Relaxed structures: F-43m AgI(100) on I4/mmm Na4OI2(001)

2 cells of AgI(100) on 2 of Na4OI2(001), with [001] along [1-10]; the film is strained by −0.1% and −0.1% in the plane and +0.2% along its normal. The learned potential PET-MAD placed the film on the substrate, for up to three pairs of terminations. DFT then relaxed up to 6 Å on each side of the interface, with the rest of the substrate held and the rest of the film rigid, and the same atoms of each slab alone.

The interface (12 Ag, 24 I, 24 Na and 6 O atoms), relaxed in r2SCAN+rVV10:
66
Lattice="4.6013 4.6013 0 -4.6013 4.6013 0 0 0 53.76" pbc="T T F"
I 2.298 2.3 6.876
I 2.298 6.901 6.876
Na -4.6 4.6 7.073
Na 0.001 4.6 7.073
Na -0.006 2.302 9.303
O -4.597 4.604 9.308
Na -2.294 4.606 9.299
O 0.004 4.604 9.308
Na 2.307 4.606 9.299
Na -0.006 6.904 9.303
Na 0 0 11.553
Na 0 4.601 11.553
I -2.301 2.301 11.701
I 2.301 2.301 11.701
I 0 0 14.77
I 0 4.601 14.77
Na -2.301 2.301 14.918
Na 2.301 2.301 14.918
O -2.301 2.301 17.174
Na 0 2.301 17.174
O 2.301 2.301 17.174
Na -2.301 4.601 17.174
Na 2.301 4.601 17.174
Na 0 6.902 17.174
Na -2.301 2.301 19.43
Na 2.301 2.301 19.43
I 0 0 19.577
I 0 4.601 19.577
I -2.301 2.301 22.647
I 2.301 2.301 22.647
Na 0 0 22.794
Na 0 4.601 22.794
O 0.001 4.609 25.045
Na -0.028 6.904 25.046
O 0 9.2 25.045
Na 0.017 2.303 25.062
Na -2.3 4.625 25.055
Na 2.3 4.582 25.053
Na 0 4.616 27.288
Na -0.004 9.195 27.289
I 2.278 2.305 27.444
I -2.289 2.307 27.561
Ag -1.25 2.319 30.329
I 0.015 4.821 30.46
I 0.014 9.019 30.461
Ag -2.281 4.605 32.038
Ag 2.32 4.641 32.04
I 2.235 2.321 33.704
I 2.249 6.923 33.733
Ag -0.059 2.322 35.349
Ag -0.059 6.923 35.349
I -0.059 4.623 36.981
I 4.542 4.623 36.981
Ag -2.36 4.623 38.612
Ag 2.241 4.623 38.612
I 2.241 2.322 40.243
I 2.241 6.923 40.243
Ag -0.059 2.322 41.875
Ag -0.059 6.923 41.875
I -0.06 4.636 43.528
I 4.546 4.611 43.536
Ag -2.351 4.622 45.271
Ag 2.232 4.66 45.261
Ag -0.031 6.87 46.148
I -2.047 2.334 46.9
I 1.973 2.338 46.862

The strained slab of F-43m AgI(100) alone (12 Ag and 12 I atoms), relaxed in r2SCAN+rVV10:
24
Lattice="4.6013 4.6013 0 -4.6013 4.6013 0 0 0 30.24" pbc="T T F"
I -0.064 5.256 6.824
I 4.54 4.635 7.015
Ag -0.077 2.667 7.499
Ag -2.218 4.498 8.497
Ag 2.092 4.497 8.487
I 2.221 2.274 10.217
I 2.244 6.874 10.219
Ag -0.067 2.327 11.865
Ag -0.067 6.928 11.865
I -0.067 4.628 13.497
I 4.534 4.628 13.497
Ag -2.368 4.628 15.128
Ag 2.233 4.628 15.128
I 2.233 2.327 16.76
I 2.233 6.928 16.76
Ag -0.067 2.327 18.391
Ag -0.067 6.928 18.391
I -0.068 4.641 20.044
I 4.538 4.616 20.052
Ag -2.359 4.627 21.787
Ag 2.224 4.665 21.777
Ag -0.039 6.875 22.664
I -2.055 2.339 23.416
I 1.965 2.343 23.378

The interface (12 Ag, 24 I, 24 Na and 6 O atoms), relaxed in r2SCAN+rVV10:
66
Lattice="4.6013 4.6013 0 -4.6013 4.6013 0 0 0 57.6" pbc="T T F"
I 2.298 2.3 6.866
I 2.298 6.901 6.866
Na -4.6 4.6 7.063
Na 0.001 4.6 7.063
Na -0.006 2.302 9.293
O -4.597 4.604 9.298
Na -2.294 4.606 9.289
O 0.004 4.604 9.298
Na 2.307 4.606 9.289
Na -0.006 6.904 9.293
Na 0 0 11.543
Na 0 4.601 11.543
I -2.301 2.301 11.691
I 2.301 2.301 11.691
I 0 0 14.76
I 0 4.601 14.76
Na -2.301 2.301 14.908
Na 2.301 2.301 14.908
O -2.301 2.301 17.164
Na 0 2.301 17.164
O 2.301 2.301 17.164
Na -2.301 4.601 17.164
Na 2.301 4.601 17.164
Na 0 6.902 17.164
Na -2.301 2.301 19.419
Na 2.301 2.301 19.419
I 0 0 19.567
I 0 4.601 19.567
I -2.301 2.301 22.637
I 2.301 2.301 22.637
Na 0 0 22.784
Na 0 4.601 22.784
O 0 0.005 25.042
Na 0 2.306 25.048
O 0.001 4.607 25.041
Na 2.3 4.606 25.049
Na -2.299 4.608 25.052
Na 0.001 6.905 25.056
Na 0 0.009 27.278
Na 0.003 4.591 27.285
I -2.289 2.322 27.519
I 2.292 2.321 27.519
I 0.012 5.333 30.558
Ag -1.445 4.199 32.503
Ag 1.474 4.249 32.538
I -2.297 6.686 33.954
I 2.323 6.695 33.993
Ag 0.036 2.322 35.605
Ag -0.007 6.931 35.593
I -4.591 4.596 37.239
I 0.01 4.596 37.239
Ag -2.291 4.596 38.871
Ag 2.311 4.596 38.871
I -2.291 2.295 40.502
I -2.291 6.897 40.502
Ag 0.01 2.296 42.133
Ag 0.01 6.897 42.133
I -4.591 4.596 43.765
I 0.01 4.596 43.765
Ag -2.272 4.59 45.392
Ag 2.295 4.596 45.392
I -2.287 2.296 47.073
I -2.287 6.894 47.066
Ag 0.025 1.475 48.481
Ag 0.017 7.722 48.478
I 4.559 4.599 50.731

The strained slab of F-43m AgI(100) alone (12 Ag and 12 I atoms), relaxed in r2SCAN+rVV10:
24
Lattice="4.6013 4.6013 0 -4.6013 4.6013 0 0 0 33.6" pbc="T T F"
I 0.05 4.055 6.66
Ag -1.414 4.896 8.743
Ag 1.504 4.824 8.787
I -2.257 2.436 10.16
I 2.348 2.425 10.221
Ag 0.019 2.211 11.823
Ag 0.086 6.822 11.827
I 0.009 4.546 13.472
I 0.009 9.147 13.472
Ag -2.292 4.546 15.103
Ag 2.31 4.546 15.103
I -2.292 6.847 16.735
I 2.31 6.847 16.735
Ag 0.009 2.245 18.366
Ag 0.009 6.847 18.366
I 0.009 4.546 19.998
I 0.009 9.147 19.998
Ag -2.273 4.54 21.625
Ag 2.294 4.546 21.625
I -2.288 6.844 23.299
I 2.313 6.847 23.306
Ag 0.024 1.425 24.713
Ag 0.016 7.672 24.71
I -0.043 9.15 26.964
